Relaxed crystal structures

Al6Ge5 (R-3c), relaxed in HSE06:
{"group": "R-3c", "cell": {"a": 11.461, "c": 11.666}, "sites": [["Al", "36f", 0.0754, 0.2386, 0.4083], ["Ge", "12c", 0, 0, 0.1434], ["Ge", "18e", 0.3518, 0, 0.25]]}

Ba3Ge2Te6 (R-3c), relaxed in HSE06:
{"group": "R-3c", "cell": {"a": 13.22, "c": 17.616}, "sites": [["Te", "36f", 0.204, 0.0366, 0.1055], ["Ge", "12c", 0, 0, 0.0693], ["Ba", "18e", 0.389, 0, 0.25]]}

Ba3Sn2Te6 (R-3c), relaxed in HSE06:
{"group": "R-3c", "cell": {"a": 13.503, "c": 17.9}, "sites": [["Te", "36f", 0.2142, 0.0383, 0.1079], ["Sn", "12c", 0, 0, 0.0771], ["Ba", "18e", 0.3905, 0, 0.25]]}

Sr3Ge2Te6 (R-3c), relaxed in HSE06:
{"group": "R-3c", "cell": {"a": 12.929, "c": 17.019}, "sites": [["Te", "36f", 0.2121, 0.048, 0.107], ["Ge", "12c", 0, 0, 0.0709], ["Sr", "18e", 0.4032, 0, 0.25]]}

Ba3B2Te6 (R-3c), relaxed in HSE06:
{"group": "R-3c", "cell": {"a": 12.764, "c": 17.566}, "sites": [["Te", "36f", 0.1795, 0.0209, 0.1093], ["B", "12c", 0, 0, 0.1116], ["Ba", "18e", 0.3734, 0, 0.25]]}

Ba3Al2Te6 (R-3c), relaxed in HSE06:
{"group": "R-3c", "cell": {"a": 13.286, "c": 17.434}, "sites": [["Te", "36f", 0.2034, 0.0333, 0.1086], ["Al", "12c", 0, 0, 0.1104], ["Ba", "18e", 0.3881, 0, 0.25]]}

Ba3Si2Te6 (R-3c), relaxed in HSE06:
{"group": "R-3c", "cell": {"a": 13.13, "c": 17.431}, "sites": [["Te", "36f", 0.198, 0.0333, 0.105], ["Si", "12c", 0, 0, 0.067], ["Ba", "18e", 0.3854, 0, 0.25]]}

Ba3Sb2Te6 (R-3c), relaxed in r2SCAN:
{"group": "R-3c", "cell": {"a": 13.241, "c": 18.461}, "sites": [["Te", "36f", 0.2078, 0.0266, 0.1011], ["Sb", "12c", 0, 0, 0.1579], ["Ba", "18e", 0.3792, 0, 0.25]]}

Ba3P2Te6 (R-3c), relaxed in r2SCAN:
{"group": "R-3c", "cell": {"a": 12.883, "c": 18.18}, "sites": [["Te", "36f", 0.1894, 0.0168, 0.1048], ["P", "12c", 0, 0, 0.1569], ["Ba", "18e", 0.3696, 0, 0.25]]}

Ba3Sn2Te6 (R-3c), relaxed in HSE06:
{"group": "R-3c", "cell": {"a": 13.386, "c": 17.311}, "sites": [["Te", "36f", 0.2024, 0.023, 0.1115], ["Sn", "12c", 0, 0, 0.1667], ["Ba", "18e", 0.3847, 0, 0.25]]}

Ba3Ge2Po6 (R-3c), relaxed in HSE06:
{"group": "R-3c", "cell": {"a": 13.561, "c": 17.815}, "sites": [["Po", "36f", 0.2107, 0.049, 0.1088], ["Ge", "12c", 0, 0, 0.0689], ["Ba", "18e", 0.4061, 0, 0.25]]}

Ba3Si2Po6 (R-3c), relaxed in r2SCAN:
{"group": "R-3c", "cell": {"a": 13.538, "c": 17.524}, "sites": [["Po", "36f", 0.2046, 0.0459, 0.1098], ["Si", "12c", 0, 0, 0.067], ["Ba", "18e", 0.4024, 0, 0.25]]}

Ra3Ge2Po6 (R-3c), relaxed in r2SCAN:
{"group": "R-3c", "cell": {"a": 13.923, "c": 17.555}, "sites": [["Po", "36f", 0.207, 0.0516, 0.1139], ["Ge", "12c", 0, 0, 0.0704], ["Ra", "18e", 0.4091, 0, 0.25]]}

Pb3Ge2Se6 (R-3c), relaxed in r2SCAN:
{"group": "R-3c", "cell": {"a": 12.006, "c": 15.243}, "sites": [["Se", "36f", 0.1947, 0.0267, 0.1121], ["Ge", "12c", 0, 0, 0.1681], ["Pb", "18e", 0.3462, 0, 0.25]]}

Sn3Si2Te6 (R-3c), relaxed in HSE06:
{"group": "R-3c", "cell": {"a": 12.869, "c": 15.57}, "sites": [["Te", "36f", 0.1947, 0.0352, 0.1119], ["Si", "12c", 0, 0, 0.1732], ["Sn", "18e", 0.3318, 0, 0.25]]}

Ra3Sn2Te6 (R-3c), relaxed in HSE06:
{"group": "R-3c", "cell": {"a": 13.698, "c": 18.266}, "sites": [["Te", "36f", 0.211, 0.0373, 0.1076], ["Sn", "12c", 0, 0, 0.0758], ["Ra", "18e", 0.3887, 0, 0.25]]}
